Relaxed structures: Fm-3m NiSi2(111) on Fm-3m K2Te(111)

7 cells of NiSi2(111) on 3 of K2Te(111), with [2-31] along [1-21]; the film is strained by −1.0% and −1.0% in the plane and +0.8% along its normal. The learned potential PET-MAD placed the film on the substrate, for up to three pairs of terminations. DFT then relaxed up to 6 Å on each side of the interface, with the rest of the substrate held and the rest of the film rigid, and the same atoms of each slab alone.

The interface (24 K, 28 Ni, 56 Si and 12 Te atoms), relaxed in r2SCAN+rVV10:
120
Lattice="0 9.9585 0 -8.6243 -4.9793 0 0 0 43.2" pbc="T T F"
K -2.876 -1.657 6.623
K -5.751 3.322 6.623
K -0.001 3.322 6.623
Te -5.75 0.001 7.729
Te 0 0.001 7.729
Te -2.875 4.98 7.729
K -5.741 -3.311 8.942
K -8.616 1.669 8.942
K -2.867 1.669 8.942
K -5.75 0 11.275
K 0 0 11.275
K -2.875 4.979 11.275
Te -5.75 -3.32 12.449
Te -2.875 1.66 12.449
Te 0 6.639 12.449
K -2.875 -1.66 13.623
K -5.75 3.32 13.623
K 0 3.319 13.623
K -5.75 -3.32 15.97
K -2.875 1.66 15.97
K 0 6.639 15.97
Te -2.875 -1.66 17.144
Te -5.75 3.32 17.144
Te 0 3.32 17.144
K -5.75 0 18.317
K 0 0 18.317
K -2.875 4.979 18.317
K -0.042 3.261 20.807
K -5.737 3.374 20.803
K -2.794 8.255 20.808
Te -5.733 -0.02 21.577
Te -2.857 4.963 21.773
Te -8.6 4.962 22.873
K -5.538 -3.004 23.111
K -8.41 1.326 23.088
K -3.248 1.633 23.11
Si -8.58 4.939 25.558
Si -7.359 -1.465 25.787
Si -3.645 -0.763 25.79
Si -6.112 2.1 25.781
Si -2.387 2.832 25.877
Si -4.871 5.604 25.879
Si -1.231 6.371 25.873
Ni -6.943 -3.622 26.499
Ni -5.701 -0.05 26.538
Ni -1.988 0.663 26.497
Ni -8.179 2.815 26.499
Ni -4.464 3.488 26.57
Ni -0.763 4.237 26.57
Ni -3.261 7.067 26.576
Si -7.742 0.681 27.243
Si -4.049 1.35 27.247
Si -0.347 2.071 27.221
Si -6.542 4.207 27.227
Si -1.595 8.503 27.226
Si -5.316 -2.183 27.25
Si -2.827 4.928 27.282
Si -6.936 -3.614 28.786
Si -5.7 -0.048 28.814
Si -1.993 0.665 28.786
Si -8.17 2.809 28.786
Si -4.473 3.502 28.835
Si -0.764 4.22 28.835
Si -3.239 7.074 28.839
Ni -5.297 -2.184 29.614
Ni -7.744 0.676 29.611
Ni -4.044 1.365 29.611
Ni -0.351 2.084 29.607
Ni -6.519 4.216 29.611
Ni -2.821 4.931 29.626
Ni -1.589 8.493 29.611
Si -7.338 -1.467 30.394
Si -3.64 -0.763 30.396
Si -6.097 2.086 30.395
Si -2.401 2.792 30.393
Si -8.567 4.931 30.395
Si -4.876 5.641 30.395
Si -1.173 6.358 30.392
Si -5.271 -2.178 31.94
Si -7.735 0.668 31.94
Si -4.039 1.379 31.94
Si -0.343 2.09 31.94
Si -6.503 4.224 31.94
Si -2.807 4.936 31.94
Si -1.575 8.492 31.94
Ni -7.324 -1.466 32.708
Ni -3.628 -0.754 32.708
Ni -6.092 2.091 32.708
Ni -2.396 2.802 32.708
Ni -8.556 4.936 32.708
Ni -4.86 5.648 32.708
Ni -1.163 6.359 32.708
Si -6.914 -3.599 33.521
Si -5.682 -0.043 33.521
Si -1.985 0.668 33.521
Si -8.146 2.802 33.521
Si -4.449 3.514 33.521
Si -0.753 4.225 33.521
Si -3.217 7.07 33.521
Si -7.326 -1.466 35.074
Si -3.629 -0.755 35.074
Si -6.093 2.091 35.074
Si -2.397 2.802 35.074
Si -8.558 4.936 35.074
Si -4.862 5.647 35.074
Si -1.165 6.359 35.074
Ni -6.914 -3.6 35.813
Ni -5.682 -0.043 35.813
Ni -1.986 0.668 35.813
Ni -8.146 2.802 35.813
Ni -4.45 3.514 35.813
Ni -0.754 4.225 35.813
Ni -3.218 7.07 35.813
Si -5.272 -2.176 36.586
Si -7.736 0.669 36.586
Si -4.04 1.38 36.586
Si -0.344 2.092 36.586
Si -6.504 4.226 36.586
Si -2.808 4.937 36.586
Si -1.576 8.493 36.586

The strained slab of Fm-3m NiSi2(111) alone (28 Ni and 56 Si atoms), relaxed in r2SCAN+rVV10:
84
Lattice="0 9.9585 0 -8.6243 -4.9793 0 0 0 24" pbc="T T F"
Si -7.356 -1.476 6.643
Si -3.66 -0.765 6.643
Si -6.124 2.081 6.643
Si -2.428 2.792 6.643
Si -8.588 4.926 6.643
Si -4.892 5.637 6.643
Si -1.196 6.349 6.643
Ni -6.945 -3.614 7.363
Ni -5.713 -0.057 7.363
Ni -2.016 0.654 7.363
Ni -8.177 2.788 7.363
Ni -4.481 3.5 7.363
Ni -0.784 4.211 7.363
Ni -3.248 7.056 7.363
Si -5.301 -2.194 8.078
Si -7.765 0.651 8.078
Si -4.069 1.363 8.078
Si -0.373 2.074 8.078
Si -6.533 4.208 8.078
Si -2.837 4.919 8.078
Si -1.605 8.476 8.078
Si -6.941 -3.611 9.643
Si -5.709 -0.054 9.643
Si -2.013 0.657 9.643
Si -8.173 2.791 9.643
Si -4.477 3.502 9.643
Si -0.781 4.214 9.643
Si -3.245 7.059 9.643
Ni -5.294 -2.189 10.44
Ni -7.758 0.656 10.44
Ni -4.062 1.367 10.44
Ni -0.365 2.078 10.44
Ni -6.526 4.212 10.44
Ni -2.83 4.924 10.44
Ni -1.598 8.48 10.44
Si -7.345 -1.479 11.229
Si -3.648 -0.768 11.229
Si -6.113 2.078 11.229
Si -2.416 2.789 11.229
Si -8.577 4.923 11.229
Si -4.88 5.634 11.229
Si -1.184 6.346 11.229
Si -5.284 -2.188 12.771
Si -7.748 0.657 12.771
Si -4.052 1.368 12.771
Si -0.356 2.08 12.771
Si -6.516 4.214 12.771
Si -2.82 4.925 12.771
Si -1.588 8.482 12.771
Ni -7.337 -1.476 13.539
Ni -3.641 -0.765 13.539
Ni -6.105 2.08 13.539
Ni -2.409 2.792 13.539
Ni -8.569 4.926 13.539
Ni -4.873 5.637 13.539
Ni -1.177 6.348 13.539
Si -6.927 -3.61 14.352
Si -5.695 -0.054 14.352
Si -1.999 0.658 14.352
Si -8.159 2.792 14.352
Si -4.463 3.503 14.352
Si -0.767 4.215 14.352
Si -3.231 7.06 14.352
Si -7.339 -1.477 15.905
Si -3.643 -0.765 15.905
Si -6.107 2.08 15.905
Si -2.411 2.791 15.905
Si -8.571 4.925 15.905
Si -4.875 5.637 15.905
Si -1.179 6.348 15.905
Ni -6.927 -3.61 16.644
Ni -5.695 -0.054 16.644
Ni -1.999 0.658 16.644
Ni -8.159 2.792 16.644
Ni -4.463 3.503 16.644
Ni -0.767 4.214 16.644
Ni -3.231 7.06 16.644
Si -5.285 -2.187 17.416
Si -7.749 0.658 17.416
Si -4.053 1.37 17.416
Si -0.357 2.081 17.416
Si -6.517 4.215 17.416
Si -2.821 4.926 17.416
Si -1.589 8.483 17.416
